Relaxed structures from a DFT study of AlMe3 adsorbed on bare Ag(111)

They can include metastable forms and reference structures, such as a clean host or a free molecule. Learned potentials proposed many of the starting structures, and made any amorphous part.

The free adsorbate (AlC3H9), relaxed in r2SCAN+rVV10:
13
AlC3H9
Al 0 0 0
C -1.909 -0.384 -0.154
H -2.143 -1.373 0.253
H -2.222 -0.417 -1.203
H -2.548 0.338 0.356
C 0.605 1.546 1.028
H 0.225 1.514 2.054
H 0.215 2.476 0.6
H 1.691 1.644 1.083
C 1.304 -1.162 -0.874
H 1.989 -1.603 -0.142
H 0.857 -1.984 -1.438
H 1.936 -0.596 -1.565

A slab (Ag64AlC3H9), relaxed in r2SCAN+rVV10 with the first 32 atoms held:
77
Lattice="11.5303 0 0 -5.7651 9.9855 0 0 0 28" pbc="T T F"
Ag 0 1.664 5
Ag 2.883 1.664 5
Ag 5.765 1.664 5
Ag 8.648 1.664 5
Ag -1.441 4.161 5
Ag 1.441 4.161 5
Ag 4.324 4.161 5
Ag 7.206 4.161 5
Ag -2.883 6.657 5
Ag 0 6.657 5
Ag 2.883 6.657 5
Ag 5.765 6.657 5
Ag -4.324 9.153 5
Ag -1.441 9.153 5
Ag 1.441 9.153 5
Ag 4.324 9.153 5
Ag 1.441 0.832 7.354
Ag 4.324 0.832 7.354
Ag 7.206 0.832 7.354
Ag 10.089 0.832 7.354
Ag 0 3.329 7.354
Ag 2.883 3.329 7.354
Ag 5.765 3.329 7.354
Ag 8.648 3.329 7.354
Ag -1.441 5.825 7.354
Ag 1.441 5.825 7.354
Ag 4.324 5.825 7.354
Ag 7.206 5.825 7.354
Ag -2.883 8.321 7.354
Ag 0 8.321 7.354
Ag 2.883 8.321 7.354
Ag 5.765 8.321 7.354
Ag 2.856 0.015 9.694
Ag 5.741 0.016 9.685
Ag 8.621 0.016 9.686
Ag 11.505 0.015 9.697
Ag 1.415 2.511 9.696
Ag 4.293 2.509 9.696
Ag 7.182 2.514 9.681
Ag 10.071 2.507 9.696
Ag -0.027 5.008 9.686
Ag 2.858 5.008 9.686
Ag 5.742 5.006 9.68
Ag 8.62 5.006 9.681
Ag -1.467 7.502 9.685
Ag 1.416 7.504 9.689
Ag 4.299 7.503 9.686
Ag 7.18 7.509 9.697
Ag 5.746 1.681 12.016
Ag 8.612 1.681 12.02
Ag -1.473 4.183 12.02
Ag 1.411 4.193 12.017
Ag 4.299 4.185 12.019
Ag 7.178 4.177 12.029
Ag -2.908 6.665 12.017
Ag -0.028 6.674 12.034
Ag 2.854 6.673 12.036
Ag 5.731 6.665 12.018
Ag -1.456 9.162 12.013
Ag 1.413 9.169 12.034
Ag 4.28 9.163 12.017
Ag -0.026 1.679 12.058
Ag 2.852 1.678 12.051
Ag -4.352 9.172 12.051
Al 1.44 0.828 14.457
H 4.055 1.344 14.678
H -0.302 2.828 14.733
H 3.145 2.862 14.722
H -3.396 8.324 14.706
H 6.363 8.28 14.671
H 10.361 1.285 14.758
C -0.221 1.772 15.004
C 3.102 1.797 14.965
C -4.301 8.886 14.954
H -0.14 1.746 16.104
H 3.056 1.737 16.065
H -4.328 8.953 16.055

A slab (Ag64AlC3H9), relaxed in r2SCAN+rVV10 with the first 32 atoms held:
77
Lattice="11.5303 0 0 -5.7651 9.9855 0 0 0 28" pbc="T T F"
Ag 0 1.664 5
Ag 2.883 1.664 5
Ag 5.765 1.664 5
Ag 8.648 1.664 5
Ag -1.441 4.161 5
Ag 1.441 4.161 5
Ag 4.324 4.161 5
Ag 7.206 4.161 5
Ag -2.883 6.657 5
Ag 0 6.657 5
Ag 2.883 6.657 5
Ag 5.765 6.657 5
Ag -4.324 9.153 5
Ag -1.441 9.153 5
Ag 1.441 9.153 5
Ag 4.324 9.153 5
Ag 1.441 0.832 7.354
Ag 4.324 0.832 7.354
Ag 7.206 0.832 7.354
Ag 10.089 0.832 7.354
Ag 0 3.329 7.354
Ag 2.883 3.329 7.354
Ag 5.765 3.329 7.354
Ag 8.648 3.329 7.354
Ag -1.441 5.825 7.354
Ag 1.441 5.825 7.354
Ag 4.324 5.825 7.354
Ag 7.206 5.825 7.354
Ag -2.883 8.321 7.354
Ag 0 8.321 7.354
Ag 2.883 8.321 7.354
Ag 5.765 8.321 7.354
Ag 2.863 0.011 9.695
Ag 5.739 0.015 9.697
Ag 8.616 0.013 9.697
Ag 11.504 0.018 9.681
Ag 1.413 2.511 9.68
Ag 4.297 2.513 9.685
Ag 7.182 2.511 9.687
Ag 10.065 2.51 9.68
Ag -0.026 5.015 9.697
Ag 2.856 5.007 9.686
Ag 5.739 5.007 9.689
Ag 8.622 5.006 9.685
Ag -1.466 7.504 9.697
Ag 1.415 7.506 9.696
Ag 4.3 7.506 9.684
Ag 7.18 7.505 9.687
Ag -0.029 1.682 12.029
Ag 2.849 1.689 12.017
Ag 5.732 1.698 12.015
Ag 8.623 1.69 12.02
Ag -1.475 4.171 12.018
Ag 1.415 4.17 12.018
Ag 4.295 4.179 12.033
Ag 7.177 4.178 12.035
Ag -2.927 6.666 12.015
Ag 2.868 6.668 12.013
Ag 5.736 6.673 12.034
Ag -4.363 9.172 12.019
Ag 4.302 9.171 12.016
Ag -0.028 6.678 12.056
Ag -1.47 9.169 12.056
Ag 1.409 9.17 12.056
Al -0.036 8.349 14.464
H -0.399 5.68 14.623
H 2.459 9.356 14.625
H 3.622 0.027 14.653
H 7.01 0.644 14.817
H 1.309 6.107 14.809
H -2.657 8.327 14.804
C 0.287 6.456 14.978
C -1.832 9.02 14.99
C 1.447 9.568 14.982
H 0.145 6.499 16.07
H -1.728 9.097 16.085
H 1.481 9.419 16.074

A slab (Ag64AlC3H9), relaxed in r2SCAN+rVV10 with the first 32 atoms held:
77
Lattice="11.5303 0 0 -5.7651 9.9855 0 0 0 28" pbc="T T F"
Ag 0 1.664 5
Ag 2.883 1.664 5
Ag 5.765 1.664 5
Ag 8.648 1.664 5
Ag -1.441 4.161 5
Ag 1.441 4.161 5
Ag 4.324 4.161 5
Ag 7.206 4.161 5
Ag -2.883 6.657 5
Ag 0 6.657 5
Ag 2.883 6.657 5
Ag 5.765 6.657 5
Ag -4.324 9.153 5
Ag -1.441 9.153 5
Ag 1.441 9.153 5
Ag 4.324 9.153 5
Ag 1.441 0.832 7.354
Ag 4.324 0.832 7.354
Ag 7.206 0.832 7.354
Ag 10.089 0.832 7.354
Ag 0 3.329 7.354
Ag 2.883 3.329 7.354
Ag 5.765 3.329 7.354
Ag 8.648 3.329 7.354
Ag -1.441 5.825 7.354
Ag 1.441 5.825 7.354
Ag 4.324 5.825 7.354
Ag 7.206 5.825 7.354
Ag -2.883 8.321 7.354
Ag 0 8.321 7.354
Ag 2.883 8.321 7.354
Ag 5.765 8.321 7.354
Ag 2.862 0.013 9.693
Ag 5.735 0.016 9.693
Ag 8.622 0.016 9.684
Ag 11.503 0.016 9.684
Ag 1.412 2.51 9.681
Ag 4.298 2.511 9.688
Ag 7.184 2.51 9.681
Ag 10.063 2.511 9.684
Ag -0.025 5.012 9.692
Ag 2.857 5.007 9.688
Ag 5.739 5.008 9.688
Ag 8.619 5.012 9.693
Ag -1.468 7.505 9.703
Ag 1.411 7.501 9.692
Ag 4.298 7.508 9.681
Ag 7.184 7.501 9.694
Ag -0.031 1.682 12.031
Ag 2.851 1.689 12.016
Ag 5.739 1.69 12.019
Ag 8.616 1.682 12.031
Ag -1.471 4.162 12.018
Ag 1.416 4.171 12.019
Ag 4.293 4.179 12.035
Ag 7.171 4.172 12.019
Ag 2.859 6.674 12.019
Ag 5.727 6.672 12.017
Ag -4.368 9.181 12.017
Ag 1.426 9.176 12.018
Ag 4.293 9.171 12.031
Ag -2.911 6.678 12.055
Ag -0.035 6.676 12.052
Ag -1.473 9.167 12.055
Al -1.463 7.504 14.465
H 3.624 0.098 14.692
H 0.086 5.359 14.737
H 8.159 5.635 14.676
H 1.107 6.805 14.699
H -4.094 7.25 14.745
H -0.379 9.919 14.73
C 0.123 6.424 14.985
C -3.196 6.672 14.976
C -1.32 9.42 14.977
H 0.082 6.486 16.085
H -3.112 6.656 16.075
H -1.353 9.354 16.077

A slab (Ag64AlC3H9), relaxed in r2SCAN+rVV10 with the first 32 atoms held:
77
Lattice="11.5303 0 0 -5.7651 9.9855 0 0 0 28" pbc="T T F"
Ag 0 1.664 5
Ag 2.883 1.664 5
Ag 5.765 1.664 5
Ag 8.648 1.664 5
Ag -1.441 4.161 5
Ag 1.441 4.161 5
Ag 4.324 4.161 5
Ag 7.206 4.161 5
Ag -2.883 6.657 5
Ag 0 6.657 5
Ag 2.883 6.657 5
Ag 5.765 6.657 5
Ag -4.324 9.153 5
Ag -1.441 9.153 5
Ag 1.441 9.153 5
Ag 4.324 9.153 5
Ag 1.441 0.832 7.354
Ag 4.324 0.832 7.354
Ag 7.206 0.832 7.354
Ag 10.089 0.832 7.354
Ag 0 3.329 7.354
Ag 2.883 3.329 7.354
Ag 5.765 3.329 7.354
Ag 8.648 3.329 7.354
Ag -1.441 5.825 7.354
Ag 1.441 5.825 7.354
Ag 4.324 5.825 7.354
Ag 7.206 5.825 7.354
Ag -2.883 8.321 7.354
Ag 0 8.321 7.354
Ag 2.883 8.321 7.354
Ag 5.765 8.321 7.354
Ag 2.855 0.016 9.686
Ag 5.74 0.016 9.686
Ag 8.624 0.014 9.68
Ag 11.502 0.014 9.681
Ag 1.415 2.51 9.684
Ag 4.298 2.511 9.689
Ag 7.181 2.511 9.686
Ag 10.062 2.518 9.697
Ag -0.027 5.008 9.696
Ag 2.858 5.009 9.685
Ag 5.738 5.009 9.686
Ag 8.622 5.009 9.697
Ag -1.467 7.504 9.697
Ag 1.41 7.502 9.697
Ag 4.298 7.507 9.681
Ag 7.187 7.501 9.696
Ag -0.027 1.675 12.017
Ag 2.853 1.682 12.034
Ag 5.736 1.682 12.035
Ag 8.613 1.674 12.019
Ag 1.425 4.17 12.014
Ag 4.294 4.177 12.034
Ag 7.161 4.172 12.016
Ag 2.862 6.676 12.017
Ag 5.727 6.675 12.018
Ag -4.358 9.179 12.018
Ag -1.472 9.188 12.016
Ag 1.416 9.179 12.018
Ag 4.295 9.171 12.029
Ag -1.471 4.182 12.054
Ag -2.91 6.674 12.056
Ag -0.032 6.672 12.054
Al -1.467 5.844 14.463
H -0.703 3.295 14.703
H 9.059 3.389 14.721
H 1.159 6.179 14.734
H 7.476 6.467 14.708
H 0.381 7.769 14.68
H -3.08 7.945 14.734
C -1.554 3.925 14.977
C 0.242 6.724 14.973
C -3.081 6.881 14.986
H -1.537 3.995 16.078
H 0.162 6.729 16.072
H -3.031 6.824 16.085

A slab (Ag64AlC3H9), relaxed in rev-vdW-DF2 with the first 32 atoms held:
77
Lattice="11.6167 0 0 -5.8084 10.0604 0 0 0 28.21" pbc="T T F"
Ag 0 1.676 5.037
Ag 2.905 1.676 5.037
Ag 5.808 1.676 5.037
Ag 8.713 1.676 5.037
Ag -1.452 4.192 5.037
Ag 1.452 4.192 5.037
Ag 4.356 4.192 5.037
Ag 7.26 4.192 5.037
Ag -2.905 6.707 5.037
Ag 0 6.707 5.037
Ag 2.905 6.707 5.037
Ag 5.808 6.707 5.037
Ag -4.356 9.222 5.037
Ag -1.452 9.222 5.037
Ag 1.452 9.222 5.037
Ag 4.356 9.222 5.037
Ag 1.452 0.838 7.409
Ag 4.356 0.838 7.409
Ag 7.26 0.838 7.409
Ag 10.165 0.838 7.409
Ag 0 3.354 7.409
Ag 2.905 3.354 7.409
Ag 5.808 3.354 7.409
Ag 8.713 3.354 7.409
Ag -1.452 5.869 7.409
Ag 1.452 5.869 7.409
Ag 4.356 5.869 7.409
Ag 7.26 5.869 7.409
Ag -2.905 8.383 7.409
Ag 0 8.383 7.409
Ag 2.905 8.383 7.409
Ag 5.808 8.383 7.409
Ag 2.878 0.015 9.758
Ag 5.785 0.015 9.758
Ag 8.69 0.013 9.754
Ag 11.589 0.013 9.755
Ag 1.427 2.528 9.757
Ag 4.332 2.529 9.762
Ag 7.236 2.528 9.758
Ag 10.139 2.536 9.769
Ag -0.026 5.045 9.767
Ag 2.881 5.046 9.758
Ag 5.782 5.045 9.758
Ag 8.688 5.045 9.768
Ag -1.477 7.559 9.768
Ag 1.421 7.557 9.769
Ag 4.331 7.562 9.755
Ag 7.242 7.556 9.768
Ag -0.026 1.688 12.11
Ag 2.876 1.693 12.126
Ag 5.781 1.693 12.128
Ag 8.68 1.688 12.111
Ag -1.48 4.216 12.147
Ag 1.435 4.202 12.106
Ag 4.328 4.207 12.126
Ag 7.219 4.202 12.107
Ag -2.926 6.72 12.148
Ag -0.035 6.718 12.147
Ag 2.882 6.724 12.11
Ag 5.773 6.723 12.111
Ag -4.388 9.244 12.111
Ag 1.426 9.244 12.111
Ag 4.328 9.238 12.122
Ag -1.482 9.252 12.108
Al -1.486 5.886 14.639
H -0.576 3.381 14.883
H 9.256 3.363 14.865
H 1.135 6.378 14.879
H 7.507 6.354 14.882
H -3.228 7.906 14.878
H 0.238 7.921 14.873
C -1.477 3.955 15.145
C 0.181 6.857 15.147
C -3.161 6.842 15.151
H -1.49 4.026 16.254
H -3.097 6.809 16.259
H 0.117 6.825 16.255

A slab (Ag64AlC3H9), relaxed in vdW-DF2 with the first 32 atoms held:
77
Lattice="12.2405 0 0 -6.1203 10.6006 0 0 0 29.7248" pbc="T T F"
Ag 0 1.767 5.308
Ag 3.061 1.767 5.308
Ag 6.12 1.767 5.308
Ag 9.181 1.767 5.308
Ag -1.53 4.417 5.308
Ag 1.53 4.417 5.308
Ag 4.59 4.417 5.308
Ag 7.65 4.417 5.308
Ag -3.061 7.067 5.308
Ag 0 7.067 5.308
Ag 3.061 7.067 5.308
Ag 6.12 7.067 5.308
Ag -4.59 9.717 5.308
Ag -1.53 9.717 5.308
Ag 1.53 9.717 5.308
Ag 4.59 9.717 5.308
Ag 1.53 0.883 7.807
Ag 4.59 0.883 7.807
Ag 7.65 0.883 7.807
Ag 10.71 0.883 7.807
Ag 0 3.534 7.807
Ag 3.061 3.534 7.807
Ag 6.12 3.534 7.807
Ag 9.181 3.534 7.807
Ag -1.53 6.184 7.807
Ag 1.53 6.184 7.807
Ag 4.59 6.184 7.807
Ag 7.65 6.184 7.807
Ag -3.061 8.834 7.807
Ag 0 8.834 7.807
Ag 3.061 8.834 7.807
Ag 6.12 8.834 7.807
Ag 3.052 0.005 10.293
Ag 6.111 0.005 10.293
Ag 9.171 0.003 10.292
Ag 12.232 0.003 10.293
Ag 1.523 2.654 10.289
Ag 4.582 2.654 10.293
Ag 7.64 2.654 10.289
Ag 10.702 2.651 10.284
Ag -0.006 5.307 10.286
Ag 3.053 5.306 10.293
Ag 6.11 5.306 10.293
Ag 9.169 5.307 10.284
Ag -1.538 7.957 10.289
Ag 1.522 7.956 10.292
Ag 4.581 7.955 10.291
Ag 7.641 7.956 10.293
Ag -0.002 1.769 12.792
Ag 3.055 1.769 12.805
Ag 6.114 1.769 12.806
Ag 9.17 1.768 12.791
Ag -1.537 4.418 12.785
Ag 1.527 4.416 12.793
Ag 4.585 4.419 12.806
Ag 7.642 4.416 12.792
Ag -3.064 7.073 12.793
Ag -0.006 7.074 12.793
Ag 3.055 7.07 12.803
Ag 6.114 7.07 12.802
Ag -4.596 9.72 12.806
Ag -1.535 9.72 12.806
Ag 1.525 9.72 12.807
Ag 4.585 9.719 12.802
H -0.75 1.941 15.94
H 9.721 1.961 15.905
H 0.941 4.81 15.921
H 8.081 4.866 15.919
H -3.258 6.389 15.93
H 0.071 6.351 15.919
Al -1.615 4.385 16.253
C 10.602 2.406 16.38
C 0.109 5.357 16.377
C 8.923 5.393 16.381
H 10.577 2.104 17.436
H 0.373 5.508 17.433
H 8.659 5.542 17.438

The free adsorbate (AlC3H9), relaxed in rev-vdW-DF2:
13
AlC3H9
Al 0 0 0
C -1.919 -0.382 -0.163
H -2.157 -1.387 0.222
H -2.232 -0.386 -1.221
H -2.559 0.337 0.368
C 0.607 1.556 1.032
H 0.261 1.496 2.078
H 0.179 2.489 0.629
H 1.701 1.674 1.052
C 1.312 -1.175 -0.869
H 2.016 -1.594 -0.131
H 0.859 -2.017 -1.411
H 1.931 -0.612 -1.587

The free adsorbate (AlC3H9), relaxed in vdW-DF2:
13
AlC3H9
Al 0 0 0
C -1.929 -0.39 -0.159
H -2.165 -1.375 0.258
H -2.24 -0.428 -1.209
H -2.562 0.342 0.347
C 0.61 1.563 1.042
H 0.231 1.524 2.069
H 0.22 2.493 0.613
H 1.697 1.654 1.092
C 1.32 -1.173 -0.883
H 2.01 -1.607 -0.151
H 0.865 -1.998 -1.437
H 1.943 -0.606 -1.583
